Relaxed structures from a DFT study of the aqueous cleavage of the B-O bond of B(OH)2-OB(OH)2 (a cluster model of B2O3) by acid hydrolysis with H3O⁺; 3 further explicit waters

They can include metastable forms and fragments. Learned potentials proposed many of the starting structures.

The reactants' complex (2 B, 13 H and 9 O atoms, charge +1, singlet), relaxed in B3LYP-D4 in a continuum of water:
24
pbc="F F F"
O 2.908 -0.095 -1.29
B 1.67 -0.624 -1.073
O 1.537 -1.969 -0.814
O 0.501 0.102 -1.088
B 0.319 1.457 -1.289
O 1.418 2.226 -1.586
O -0.917 2.011 -1.208
O 0.587 1.295 1.879
O -2.828 0.243 -0.312
O -0.262 -2.683 1.149
O -1.314 -0.446 1.718
H 2.868 0.862 -1.469
H 2.379 -2.45 -0.813
H 1.225 3.168 -1.705
H -1.625 1.377 -0.947
H 1.446 0.926 1.617
H 0.717 1.614 2.787
H -0.555 0.237 1.782
H -3.026 -0.498 -0.909
H -3.69 0.625 -0.078
H -0.913 -3.312 0.797
H 0.371 -2.512 0.412
H -1.915 -0.182 0.951
H -0.899 -1.37 1.486

The products' complex (2 B, 13 H and 9 O atoms, charge +1, singlet), relaxed in B3LYP-D4 in a continuum of water:
24
pbc="F F F"
O 0.98 -2.086 1.187
B -0.243 -2.134 1.772
O -1.212 -1.186 1.47
O -0.565 -3.113 2.675
B 1.744 1.275 0.105
O 2.451 1.437 1.264
O 1.559 0.029 -0.428
O -0.007 -0.468 -2.621
O -1.578 2.393 -0.664
O 1.212 2.383 -0.522
O -1.877 -0.105 -0.833
H 1.14 -1.315 0.593
H -2.035 -1.309 1.969
H 2.799 0.607 1.625
H 1.051 -0.024 -1.27
H -0.08 0.143 -3.373
H 0.14 -1.347 -3.008
H -1.576 -0.534 0.028
H -0.598 2.479 -0.605
H -1.925 2.79 0.151
H 1.466 3.216 -0.095
H -1.806 0.931 -0.716
H -1.205 -0.338 -1.551
H 0.165 -3.726 2.847

An intermediate (2 B, 13 H and 9 O atoms, charge +1, singlet), relaxed in B3LYP-D4 in a continuum of water:
24
pbc="F F F"
O -0.219 3.179 -0.393
B -0.82 1.945 -0.405
O -2.179 1.844 -0.165
O -0.16 0.781 -0.634
B 1.251 0.562 -0.492
O 1.53 0.125 0.867
O 2.035 1.647 -0.989
O 1.591 -0.715 -1.41
O 0.029 -2.77 -0.776
O -0.25 -1.543 1.564
O -2.485 -0.312 1.595
H 0.733 3.079 -0.591
H -2.615 2.696 -0.009
H 2.456 -0.109 1.03
H 2.953 1.631 -0.681
H 1.012 -1.518 -1.227
H 1.53 -0.524 -2.362
H -2.455 0.48 1.01
H -0.256 -2.118 0.744
H -0.766 -2.853 -1.33
H -1.151 -1.033 1.591
H 0.499 -0.852 1.371
H -2.71 0.024 2.477
H 0.447 -3.647 -0.785

An intermediate (2 B, 13 H and 9 O atoms, charge +1, singlet), relaxed in B3LYP-D4 in a continuum of water:
24
pbc="F F F"
O -0.839 2.142 -1.585
B -0.892 0.794 -1.704
O -1.868 0.133 -2.379
O 0.096 -0.012 -1.11
B 1.214 0.429 -0.111
O 1.472 1.826 -0.257
O 2.263 -0.494 -0.313
O 0.596 0.262 1.274
O -0.339 -2.442 -0.961
O -0.013 -2.262 1.76
O -1.459 1.757 1.686
H -0.031 2.402 -1.085
H -2.52 0.723 -2.788
H 2.178 1.987 -0.901
H 3.014 -0.324 0.272
H -0.216 -2.573 0.011
H 0.351 -0.687 1.503
H -0.208 0.865 1.465
H 0.35 -2.975 -1.391
H -0.084 -1.072 -1.114
H -0.804 -2.412 2.305
H 0.7 -2.755 2.199
H -1.642 2.245 0.865
H -1.319 2.442 2.36

An intermediate (2 B, 13 H and 9 O atoms, charge +1, singlet), relaxed in B3LYP-D4 in a continuum of water:
24
pbc="F F F"
O -1.053 3.112 -0.23
B -1.48 1.837 -0.412
O -2.793 1.499 -0.534
O -0.552 0.791 -0.484
B 1.077 0.856 -0.094
O 1.143 0.606 1.328
O 1.481 2.187 -0.416
O 1.673 -0.229 -0.799
O -1.562 -1.546 -0.743
O 0.863 -2.677 -0.052
O 0.466 -1.619 2.207
H -0.069 3.135 -0.223
H -3.392 2.26 -0.5
H 0.881 1.37 1.863
H 1.689 2.299 -1.355
H -0.822 -2.179 -0.62
H 1.702 -0.089 -1.757
H 0.605 -2.194 1.357
H 1.465 -3.425 -0.185
H -0.952 -0.152 -0.604
H 1.299 -1.863 -0.425
H -0.482 -1.641 2.433
H 0.71 -0.634 1.887
H -1.897 -1.705 -1.64
